Relaxed point defects in SrMg6Si2 (C2/m)

Each is one defect in a periodic cell, named by the atoms that it adds and removes. Nearby atoms may have rearranged, and its site needn't be the most stable one. Unless it was free, the lattice is the bulk crystal's, which may come from another functional.

One interstitial H atom (HMg24Si8Sr4), relaxed in r2SCAN with the lattice free:
37
Lattice="-7.7467 -2.1162 -5.801 0.9751 -8.4896 -5.7721 -0.9703 -8.4997 5.7878" pbc="T T T"
Mg -5.705 -12.772 -8.352
Mg -5.679 -8.561 -8.373
Mg -4.141 -10.667 -6.638
Mg -4.133 -6.412 -6.64
Si -1.391 -10.652 -6.172
Sr 0.949 -8.486 -5.647
Sr -7.784 -14.857 -5.501
Si -5.39 -4.277 -5.475
Si -5.352 -8.526 -5.433
Si -5.364 -12.763 -5.331
Mg -2.6 -12.754 -4.861
Mg -2.628 -8.533 -4.881
Mg -4.588 -14.91 -3.757
Mg -4.668 -10.615 -3.779
Mg -4.727 -6.409 -3.795
Mg -4.68 -2.182 -3.794
Mg -1.07 -10.616 -3.144
Mg -1.11 -6.465 -3.132
Mg -6.541 -12.772 -2.588
Mg -6.7 -8.55 -2.569
Mg -3.119 -8.549 -1.951
Mg -3.141 -4.323 -1.967
Mg -3.076 -17.004 -1.939
Mg -3.01 -12.745 -1.927
Mg -5.17 -6.404 -0.856
Mg -5.127 -10.629 -0.848
Si -2.378 -14.893 -0.317
Si -2.395 -10.641 -0.261
Si -2.411 -6.407 -0.344
Sr 0.006 -8.497 -0.062
Sr 0.009 -4.292 -0.092
Si -6.355 -8.522 0.408
Mg -3.646 -12.807 0.899
Mg -3.601 -8.512 0.907
Mg -2.187 -10.662 2.633
Mg -2.04 -6.43 2.649
H -0.468 -11.439 2.799
